Relaxed structures: Rb4TiSe4

One point defect at a time was put into Rb4TiSe4: Ti vacancy; Rb vacancy; Rb interstitial. The perfect cell has 36 atoms. Its lattice was held, and the atoms relaxed.

A neutral Ti vacancy in Rb4TiSe4 (P-43m), 36-atom cell, spin-polarized, relaxed in PBEsol (Quantum ESPRESSO):
{"group": "I-43m", "cell": {"a": 13.646}, "sites": [["Rb", "8c", 0.1156, 0.1156, 0.8844], ["Rb", "24g", 0.1272, 0.3441, 0.6559], ["Se", "8c", 0.1315, 0.1315, 0.1315], ["Se", "24g", 0.0973, 0.0973, 0.6075], ["Ti", "6b", 0, 0, 0.5]]}

A neutral Rb vacancy in Rb4TiSe4 (P-43m), 36-atom cell, spin-polarized, relaxed in PBEsol (Quantum ESPRESSO):
{"group": "R3m", "cell": {"a": 19.298, "c": 11.818}, "sites": [["Rb", "9b", 0.0958, 0.1916, 0.911], ["Rb", "9b", 0.1375, 0.0687, 0.5422], ["Rb", "9b", 0.1692, 0.3384, 0.6213], ["Rb", "18c", 0.0923, 0.4027, 0.9053], ["Se", "3a", 0, 0, 0.824], ["Se", "9b", 0.1053, 0.2107, 0.402], ["Se", "9b", 0.1373, 0.0686, 0.0818], ["Se", "9b", 0.1683, 0.3367, 0.1272], ["Se", "18c", 0.104, 0.411, 0.3965], ["Ti", "3a", 0, 0, 0.0278], ["Ti", "9b", 0.1715, 0.3431, 0.331]]}

A neutral Rb interstitial in Rb4TiSe4 (P-43m), 36-atom cell, spin-polarized, relaxed in PBEsol (Quantum ESPRESSO):
{"group": "I-42m", "cell": {"a": 13.646, "c": 13.646}, "sites": [["Rb", "2b", 0, 0, 0.5], ["Rb", "8i", 0.106, 0.106, 0.1458], ["Rb", "8i", 0.124, 0.124, 0.6749], ["Rb", "16j", 0.1042, 0.3943, 0.3596], ["Se", "8i", 0.1468, 0.1468, 0.9075], ["Se", "8i", 0.1493, 0.1493, 0.3963], ["Se", "16j", 0.1462, 0.3515, 0.1043], ["Ti", "8i", 0.2495, 0.2495, 0.5031]]}
